Relaxed structures from a DFT study of ZnMe2 adsorbed on bare W(110)

They can include metastable forms and reference structures, such as a clean host or a free molecule. Learned potentials proposed many of the starting structures, and made any amorphous part.

A slab (C2H6W64Zn), relaxed in r2SCAN+rVV10 with the first 32 atoms held:
73
Lattice="10.9511 0 0 -3.6504 10.3248 0 0 0 28" pbc="T T F"
W 0.913 1.291 5
W 3.65 1.291 5
W 6.388 1.291 5
W 9.126 1.291 5
W 0 3.872 5
W 2.738 3.872 5
W 5.476 3.872 5
W 8.213 3.872 5
W -0.913 6.453 5
W 1.825 6.453 5
W 4.563 6.453 5
W 7.301 6.453 5
W -1.825 9.034 5
W 0.913 9.034 5
W 3.65 9.034 5
W 6.388 9.034 5
W 0 0 7.235
W 2.738 0 7.235
W 5.476 0 7.235
W 8.213 0 7.235
W -0.913 2.581 7.235
W 1.825 2.581 7.235
W 4.563 2.581 7.235
W 7.301 2.581 7.235
W -1.825 5.162 7.235
W 0.913 5.162 7.235
W 3.65 5.162 7.235
W 6.388 5.162 7.235
W -2.738 7.744 7.235
W 0 7.744 7.235
W 2.738 7.744 7.235
W 5.476 7.744 7.235
W 0.914 1.293 9.48
W 3.65 1.291 9.475
W 6.389 1.29 9.478
W 9.125 1.291 9.481
W -0.01 3.869 9.469
W 2.732 3.877 9.485
W 5.473 3.866 9.469
W 8.212 3.871 9.478
W -0.912 6.449 9.48
W 1.827 6.454 9.485
W 4.554 6.453 9.488
W 7.304 6.455 9.47
W -1.826 9.037 9.475
W 0.917 9.034 9.483
W 3.65 9.043 9.472
W 6.389 9.04 9.47
W 2.731 0.004 11.642
W 10.934 0.001 11.636
W -0.904 2.592 11.639
W 1.836 2.579 11.632
W 4.566 2.589 11.633
W 7.301 2.591 11.639
W -1.81 5.171 11.644
W 8.207 7.735 11.648
W -0.052 7.776 11.635
W 5.479 7.753 11.642
W 1.816 10.307 11.642
W 4.549 10.311 11.642
W 3.661 5.149 11.687
W 0.911 5.184 11.674
W 6.389 5.168 11.652
W 2.718 7.738 11.689
C 2.384 6.011 13.374
H 1.39 5.628 13.747
H 2.425 7.059 13.78
Zn 5.621 6.309 13.937
H 3.126 5.448 13.982
C 5.326 6.508 15.845
H 4.545 7.25 16.032
H 5.021 5.559 16.29
H 6.242 6.843 16.333

A slab (C2H6W64Zn), relaxed in r2SCAN+rVV10 with the first 32 atoms held:
73
Lattice="10.9511 0 0 -3.6504 10.3248 0 0 0 28" pbc="T T F"
W 0.913 1.291 5
W 3.65 1.291 5
W 6.388 1.291 5
W 9.126 1.291 5
W 0 3.872 5
W 2.738 3.872 5
W 5.476 3.872 5
W 8.213 3.872 5
W -0.913 6.453 5
W 1.825 6.453 5
W 4.563 6.453 5
W 7.301 6.453 5
W -1.825 9.034 5
W 0.913 9.034 5
W 3.65 9.034 5
W 6.388 9.034 5
W 0 0 7.235
W 2.738 0 7.235
W 5.476 0 7.235
W 8.213 0 7.235
W -0.913 2.581 7.235
W 1.825 2.581 7.235
W 4.563 2.581 7.235
W 7.301 2.581 7.235
W -1.825 5.162 7.235
W 0.913 5.162 7.235
W 3.65 5.162 7.235
W 6.388 5.162 7.235
W -2.738 7.744 7.235
W 0 7.744 7.235
W 2.738 7.744 7.235
W 5.476 7.744 7.235
W 0.91 1.292 9.479
W 3.648 1.292 9.475
W 6.392 1.289 9.482
W 9.125 1.298 9.472
W -0.003 3.874 9.484
W 2.736 3.873 9.479
W 5.473 3.872 9.467
W 8.214 3.868 9.476
W -0.909 6.453 9.476
W 1.817 6.451 9.472
W 4.556 6.459 9.484
W 7.302 6.452 9.476
W -1.826 9.037 9.467
W 0.915 9.031 9.482
W 3.655 9.031 9.489
W 6.38 9.039 9.484
W 5.424 0.037 11.637
W 1.818 2.586 11.644
W 4.56 2.594 11.637
W 7.302 2.559 11.645
W 10.027 2.576 11.639
W 6.364 5.145 11.639
W 0.913 5.175 11.639
W 3.653 5.158 11.639
W -2.73 7.771 11.64
W 0.021 7.75 11.645
W -3.645 10.323 11.639
W -0.926 10.323 11.637
W 9.113 5.172 11.666
W 5.507 7.721 11.683
W 2.737 7.762 11.678
W 4.545 10.319 11.678
C 4.247 8.612 13.361
Zn 7.581 6.254 13.806
H 3.276 8.218 13.769
H 4.295 9.658 13.769
H 5.03 8.057 13.926
C 7.329 6.398 15.728
H 6.393 5.915 16.019
H 7.293 7.448 16.027
H 8.153 5.911 16.253

The free adsorbate (C2H6Zn), relaxed in r2SCAN+rVV10:
9
C2H6Zn
Zn 0 0 0
C -1.109 -1.56 0.002
H -2.112 -1.332 0.371
H -0.692 -2.342 0.641
H -1.212 -1.975 -1.003
C 1.109 1.56 -0.002
H 0.696 2.341 0.64
H 2.114 1.332 0.359
H 1.206 1.976 -1.008

A slab (C2H6W64Zn), relaxed in rev-vdW-DF2 with the first 32 atoms held:
73
Lattice="10.9873 0 0 -3.6624 10.3589 0 0 0 28.0924" pbc="T T F"
W 0.916 1.295 5.016
W 3.662 1.295 5.016
W 6.409 1.295 5.016
W 9.156 1.295 5.016
W 0 3.885 5.016
W 2.747 3.885 5.016
W 5.494 3.885 5.016
W 8.24 3.885 5.016
W -0.916 6.474 5.016
W 1.831 6.474 5.016
W 4.578 6.474 5.016
W 7.325 6.474 5.016
W -1.831 9.064 5.016
W 0.916 9.064 5.016
W 3.662 9.064 5.016
W 6.409 9.064 5.016
W 0 0 7.259
W 2.747 0 7.259
W 5.494 0 7.259
W 8.24 0 7.259
W -0.916 2.59 7.259
W 1.831 2.59 7.259
W 4.578 2.59 7.259
W 7.325 2.59 7.259
W -1.831 5.179 7.259
W 0.916 5.179 7.259
W 3.662 5.179 7.259
W 6.409 5.179 7.259
W -2.747 7.77 7.259
W 0 7.77 7.259
W 2.747 7.77 7.259
W 5.494 7.77 7.259
W 0.916 1.295 9.521
W 3.653 1.303 9.511
W 6.409 1.295 9.499
W 9.165 1.286 9.511
W 0.011 3.879 9.511
W 2.75 3.889 9.495
W 5.502 3.883 9.502
W 8.246 3.881 9.5
W -0.915 6.474 9.499
W 1.827 6.481 9.501
W 4.578 6.474 9.506
W 7.329 6.467 9.501
W -1.842 9.07 9.511
W 0.91 9.068 9.5
W 3.655 9.065 9.502
W 6.406 9.059 9.495
W 5.485 0.003 11.674
W 4.604 2.599 11.656
W 7.334 2.587 11.674
W 10.065 2.594 11.666
W -1.826 5.171 11.674
W 0.916 5.207 11.656
W 3.674 5.195 11.653
W 6.419 5.172 11.673
W 8.24 7.742 11.656
W -0.005 7.777 11.674
W 2.737 7.776 11.673
W 5.483 7.753 11.653
W 4.553 10.349 11.656
W -0.909 10.354 11.665
W 1.86 2.63 11.767
W 7.296 10.318 11.767
Zn 0.916 1.294 13.782
H 2.539 3.596 13.962
H 6.62 9.352 13.964
C 1.99 2.818 14.522
C 7.17 10.128 14.525
H 10.088 0.284 15.15
H 2.736 2.302 15.144
H 1.252 3.349 15.143
H -3.078 9.597 15.142

A slab (C2H6W64Zn), relaxed in vdW-DF2 with the first 32 atoms held:
73
Lattice="11.2424 0 0 -3.7475 10.5994 0 0 0 28.7448" pbc="T T F"
W 0.937 1.325 5.133
W 3.747 1.325 5.133
W 6.558 1.325 5.133
W 9.369 1.325 5.133
W 0 3.975 5.133
W 2.811 3.975 5.133
W 5.622 3.975 5.133
W 8.431 3.975 5.133
W -0.937 6.625 5.133
W 1.873 6.625 5.133
W 4.684 6.625 5.133
W 7.495 6.625 5.133
W -1.874 9.274 5.133
W 0.937 9.274 5.133
W 3.747 9.274 5.133
W 6.558 9.274 5.133
W 0 0 7.428
W 2.811 0 7.428
W 5.622 0 7.428
W 8.431 0 7.428
W -0.937 2.65 7.428
W 1.873 2.65 7.428
W 4.684 2.65 7.428
W 7.495 2.65 7.428
W -1.874 5.299 7.428
W 0.937 5.299 7.428
W 3.747 5.299 7.428
W 6.558 5.299 7.428
W -2.811 7.95 7.428
W 0 7.95 7.428
W 2.811 7.95 7.428
W 5.622 7.95 7.428
W 0.937 1.325 9.748
W 3.74 1.332 9.735
W 6.558 1.325 9.724
W 9.375 1.318 9.734
W 0.009 3.97 9.735
W 2.813 3.978 9.722
W 5.626 3.974 9.728
W 8.435 3.973 9.725
W -0.937 6.625 9.724
W 1.871 6.629 9.728
W 4.684 6.625 9.732
W 7.497 6.62 9.728
W -1.882 9.279 9.734
W 0.934 9.277 9.725
W 3.742 9.275 9.728
W 6.556 9.271 9.722
W 5.614 0.002 11.949
W 7.502 2.648 11.949
W 4.703 2.656 11.934
W 10.292 2.659 11.94
W -1.87 5.293 11.949
W 0.937 5.32 11.934
W 3.754 5.309 11.935
W 6.564 5.296 11.948
W 5.615 7.94 11.935
W 8.432 7.93 11.934
W -0.004 7.956 11.949
W 2.805 7.954 11.948
W -0.924 10.59 11.939
W 4.665 10.593 11.934
W 1.892 2.676 12.026
W 7.476 10.573 12.022
Zn 0.934 1.324 14.174
H 2.55 3.612 14.584
H 6.809 9.652 14.606
C 1.999 2.83 15.102
C 7.373 10.426 15.122
H 10.427 0.391 15.749
H 2.704 2.269 15.719
H 1.235 3.307 15.721
H -3.103 9.941 15.73

A slab (C2H6W64Zn), relaxed in rev-vdW-DF2 with the first 32 atoms held:
73
Lattice="10.9873 0 0 -3.6624 10.3589 0 0 0 28.0924" pbc="T T F"
W 0.916 1.295 5.016
W 3.662 1.295 5.016
W 6.409 1.295 5.016
W 9.156 1.295 5.016
W 0 3.885 5.016
W 2.747 3.885 5.016
W 5.494 3.885 5.016
W 8.24 3.885 5.016
W -0.916 6.474 5.016
W 1.831 6.474 5.016
W 4.578 6.474 5.016
W 7.325 6.474 5.016
W -1.831 9.064 5.016
W 0.916 9.064 5.016
W 3.662 9.064 5.016
W 6.409 9.064 5.016
W 0 0 7.259
W 2.747 0 7.259
W 5.494 0 7.259
W 8.24 0 7.259
W -0.916 2.59 7.259
W 1.831 2.59 7.259
W 4.578 2.59 7.259
W 7.325 2.59 7.259
W -1.831 5.179 7.259
W 0.916 5.179 7.259
W 3.662 5.179 7.259
W 6.409 5.179 7.259
W -2.747 7.77 7.259
W 0 7.77 7.259
W 2.747 7.77 7.259
W 5.494 7.77 7.259
W 0.913 1.296 9.506
W 3.66 1.296 9.503
W 6.414 1.294 9.508
W 9.155 1.303 9.499
W -0.003 3.886 9.512
W 2.745 3.886 9.507
W 5.491 3.884 9.493
W 8.241 3.88 9.502
W -0.911 6.475 9.502
W 1.823 6.472 9.499
W 4.571 6.48 9.511
W 7.326 6.474 9.504
W -1.831 9.067 9.493
W 0.918 9.06 9.508
W 3.667 9.061 9.514
W 6.401 9.069 9.511
W 0.004 -0.001 11.67
W 5.441 0.037 11.667
W 1.825 2.594 11.676
W 4.576 2.604 11.669
W 7.327 2.568 11.676
W 10.06 2.586 11.672
W 0.915 5.192 11.671
W 3.665 5.176 11.67
W 6.387 5.165 11.675
W 9.145 5.188 11.695
W 5.53 7.743 11.711
W -2.74 7.795 11.674
W 0.022 7.775 11.676
W 2.746 7.791 11.709
W -0.93 10.357 11.669
W 4.557 10.352 11.709
C 4.273 8.633 13.396
H 3.293 8.236 13.804
H 4.32 9.688 13.804
Zn 7.67 6.233 13.877
H 5.059 8.076 13.969
C 7.454 6.402 15.819
H 6.5 5.952 16.129
H 7.464 7.464 16.104
H 8.278 5.885 16.329

A slab (C2H6W64Zn), relaxed in vdW-DF2 with the first 32 atoms held:
73
Lattice="11.2424 0 0 -3.7475 10.5994 0 0 0 28.7448" pbc="T T F"
W 0.937 1.325 5.133
W 3.747 1.325 5.133
W 6.558 1.325 5.133
W 9.369 1.325 5.133
W 0 3.975 5.133
W 2.811 3.975 5.133
W 5.622 3.975 5.133
W 8.431 3.975 5.133
W -0.937 6.625 5.133
W 1.873 6.625 5.133
W 4.684 6.625 5.133
W 7.495 6.625 5.133
W -1.874 9.274 5.133
W 0.937 9.274 5.133
W 3.747 9.274 5.133
W 6.558 9.274 5.133
W 0 0 7.428
W 2.811 0 7.428
W 5.622 0 7.428
W 8.431 0 7.428
W -0.937 2.65 7.428
W 1.873 2.65 7.428
W 4.684 2.65 7.428
W 7.495 2.65 7.428
W -1.874 5.299 7.428
W 0.937 5.299 7.428
W 3.747 5.299 7.428
W 6.558 5.299 7.428
W -2.811 7.95 7.428
W 0 7.95 7.428
W 2.811 7.95 7.428
W 5.622 7.95 7.428
W 0.935 1.326 9.73
W 3.746 1.326 9.727
W 6.562 1.323 9.73
W 9.366 1.331 9.727
W -0.003 3.977 9.735
W 2.809 3.976 9.73
W 5.618 3.975 9.719
W 8.432 3.97 9.726
W -0.932 6.626 9.725
W 1.867 6.625 9.727
W 4.68 6.63 9.735
W 7.494 6.625 9.731
W -1.875 9.277 9.719
W 0.939 9.271 9.73
W 3.752 9.271 9.743
W 6.552 9.277 9.736
W 0.01 0.001 11.941
W 5.571 0.035 11.94
W 7.499 2.627 11.946
W 4.684 2.663 11.945
W 10.298 2.652 11.948
W 0.932 5.306 11.948
W 3.75 5.29 11.941
W 0.023 7.953 11.946
W -0.949 10.596 11.945
W 8.411 0.007 11.982
W 1.868 2.654 11.952
W 6.531 5.297 11.954
W 9.36 5.306 11.972
W 5.643 7.934 11.987
W -2.817 7.976 11.954
W 2.797 7.967 11.982
C 4.439 8.785 13.822
H 3.456 8.405 14.179
H 4.471 9.839 14.178
Zn 7.968 6.289 14.254
H 5.192 8.253 14.426
C 7.664 6.501 16.224
H 6.712 6.043 16.497
H 7.643 7.563 16.477
H 8.47 6.014 16.776
